Relaxed surfaces of TbNi2Ge2 (I4/mmm)

Miller indices refer to the conventional cell with roughly a = 4.0 Å, c = 9.7 Å. A slab's termination, or an adsorbate's site, needn't be the most stable one. Unless it was free, the lattice is the bulk crystal's, which may come from another functional.

A (001) slab with Tb beyond the crystal's formula (4 Ge, 4 Ni and 3 Tb atoms), relaxed in r2SCAN:
11
Lattice="4.0496 0 0 0 4.0496 0 0 0 25.0803" pbc="T T F"
Tb 0 0 8.081
Ge 2.025 2.025 8.798
Ni 2.025 0 10.088
Ni 0 2.025 10.088
Ge 0 0 11.301
Tb 2.025 2.025 12.54
Ge 0 0 13.78
Ni 2.025 0 14.992
Ni 0 2.025 14.992
Ge 2.025 2.025 16.283
Tb 0 0 16.999

A (001) slab with Ge2Tb2 beyond the crystal's formula (10 Ge, 8 Ni and 6 Tb atoms), relaxed in r2SCAN:
24
Lattice="5.727 0 0 0 5.727 0 0 0 27.5996" pbc="T T F"
Ge 0 0 7.844
Tb 2.864 0 9.036
Tb 0 2.864 9.036
Ge 2.864 2.864 9.987
Ge 0 0 10.275
Ni 1.486 1.486 11.372
Ni 4.241 1.486 11.372
Ni 1.486 4.241 11.372
Ni 4.241 4.241 11.372
Ge 2.864 0 12.532
Ge 0 2.864 12.532
Tb 0 0 13.8
Tb 2.864 2.864 13.8
Ge 2.864 0 15.067
Ge 0 2.864 15.067
Ni 1.486 1.486 16.228
Ni 4.241 1.486 16.228
Ni 1.486 4.241 16.228
Ni 4.241 4.241 16.228
Ge 0 0 17.324
Ge 2.864 2.864 17.612
Tb 2.864 0 18.564
Tb 0 2.864 18.564
Ge 0 0 19.755

A (001) slab (12 Ge, 12 Ni and 6 Tb atoms), relaxed in r2SCAN:
30
Lattice="4.0496 0 0 0 8.0993 0 0 0 29.9304" pbc="T T F"
Tb 0 0.01 8.117
Ge 2.025 2.049 8.863
Ge 2.025 6.053 8.871
Ni 2.025 0.006 10.144
Ni 0 2.048 10.095
Ni 2.025 4.049 10.099
Ni 0 6.049 10.09
Ge 0 4.051 11.276
Ge 0 8.096 11.287
Tb 2.025 2.015 12.534
Tb 2.025 6.084 12.541
Ge 0 0 13.797
Ge 0 4.051 13.789
Ni 0 2.026 14.96
Ni 2.025 4.05 14.962
Ni 0 6.074 14.968
Ni 2.025 8.098 14.971
Ge 2.025 2.025 16.133
Ge 2.025 6.073 16.142
Tb 0 0.01 17.396
Tb 0 4.04 17.39
Ge 2.025 2.028 18.643
Ge 2.025 6.073 18.655
Ni 0 2.018 19.787
Ni 2.025 4.075 19.841
Ni 0 6.075 19.832
Ni 2.025 8.076 19.836
Ge 0 4.071 21.06
Ge 0 8.075 21.068
Tb 2.025 2.015 21.813

A (001) slab with Ge2 beyond the crystal's formula (10 Ge, 8 Ni and 4 Tb atoms), relaxed in r2SCAN:
22
Lattice="4.0496 0 0 0 8.0993 0 0 0 25.0803" pbc="T T F"
Tb 0 4.05 8.071
Ge 0 0 8.283
Ge 2.025 2.065 8.815
Ge 2.025 6.034 8.815
Ni 2.025 0 9.999
Ni 0 1.975 10.079
Ni 0 6.124 10.079
Ni 2.025 4.05 10.186
Ge 0 0 11.318
Ge 0 4.05 11.264
Tb 2.025 2.025 12.54
Tb 2.025 6.074 12.54
Ge 0 0 13.817
Ge 0 4.05 13.762
Ni 2.025 0 14.895
Ni 0 2.074 15.001
Ni 0 6.025 15.001
Ni 2.025 4.05 15.081
Ge 2.025 1.984 16.265
Ge 2.025 6.115 16.265
Ge 0 4.05 16.798
Tb 0 0 17.009

A (001) slab with Ge4Ni2 beyond the crystal's formula (6 Ge, 4 Ni and 1 Tb atoms), relaxed in r2SCAN:
11
Lattice="4.0496 0 0 0 4.0496 0 0 0 25.0803" pbc="T T F"
Ge 0 0 8.287
Ge 2.025 2.025 8.797
Ni 2.025 0 10.092
Ni 0 2.025 10.092
Ge 0 0 11.268
Tb 2.025 2.025 12.54
Ge 0 0 13.812
Ni 2.025 0 14.989
Ni 0 2.025 14.989
Ge 2.025 2.025 16.283
Ge 0 0 16.793

A (001) slab with Ge2Ni2 beyond the crystal's formula (6 Ge, 6 Ni and 2 Tb atoms), relaxed in r2SCAN:
14
Lattice="4.0496 0 0 0 4.0496 0 0 0 27.4112" pbc="T T F"
Ge 0 0 7.756
Ni 2.025 0 8.852
Ni 0 2.025 8.852
Ge 2.025 2.025 9.999
Tb 0 0 11.352
Ge 2.025 2.025 12.508
Ni 2.025 0 13.706
Ni 0 2.025 13.706
Ge 0 0 14.903
Tb 2.025 2.025 16.059
Ge 0 0 17.412
Ni 2.025 0 18.559
Ni 0 2.025 18.559
Ge 2.025 2.025 19.655
